Relaxed point defects in Ti3Se (Cmcm)

Each is one defect in a periodic cell, named by the atoms that it adds and removes. Nearby atoms may have rearranged, and its site needn't be the most stable one. Unless it was free, the lattice is the bulk crystal's, which may come from another functional.

One Se vacancy (Se11Ti36), relaxed in r2SCAN:
47
Lattice="0 9.5269 0 10.2357 0 0 -5.1178 -4.7634 -8.0155" pbc="T T T"
Ti -1.716 -1.287 -7.708
Ti 1.716 -1.287 -7.708
Ti 5.118 -1.276 -7.729
Ti 0 3.48 -7.666
Ti -3.604 3.458 -7.58
Ti 3.604 3.458 -7.58
Se -3.41 -2.182 -6.012
Se 0 -2.198 -6.012
Se 3.41 -2.182 -6.012
Ti -3.429 0.519 -6.012
Ti 0 0.537 -6.012
Ti 3.429 0.519 -6.012
Se -1.767 2.558 -6.012
Se 1.767 2.558 -6.012
Ti -1.731 5.287 -6.012
Ti 1.731 5.287 -6.012
Ti 5.118 5.4 -6.012
Ti 0 3.48 -4.357
Ti 3.604 3.458 -4.443
Ti 6.631 3.458 -4.443
Ti -1.716 -1.287 -4.315
Ti 1.716 -1.287 -4.315
Ti 5.118 -1.276 -4.294
Ti 5.118 1.235 -3.728
Ti -1.716 1.289 -3.711
Ti 1.716 1.289 -3.711
Ti 3.426 6.048 -3.674
Ti 6.81 6.048 -3.674
Ti 0 6.054 -3.689
Ti 1.724 4.23 -2.057
Ti 8.512 4.23 -2.057
Ti 0 -0.531 -2.015
Ti 3.394 -0.534 -1.951
Ti 6.841 -0.534 -1.951
Se 0 2.194 -2.037
Se 3.418 2.196 -2.034
Se 6.818 2.196 -2.034
Ti 5.118 4.233 -1.992
Se 1.7 6.959 -1.974
Se 5.118 6.957 -1.971
Se 8.535 6.959 -1.974
Ti 1.692 1.285 -0.333
Ti 5.118 1.291 -0.319
Ti 8.543 1.285 -0.333
Ti 0 5.999 -0.28
Ti 3.402 6.052 -0.297
Ti 6.834 6.052 -0.297
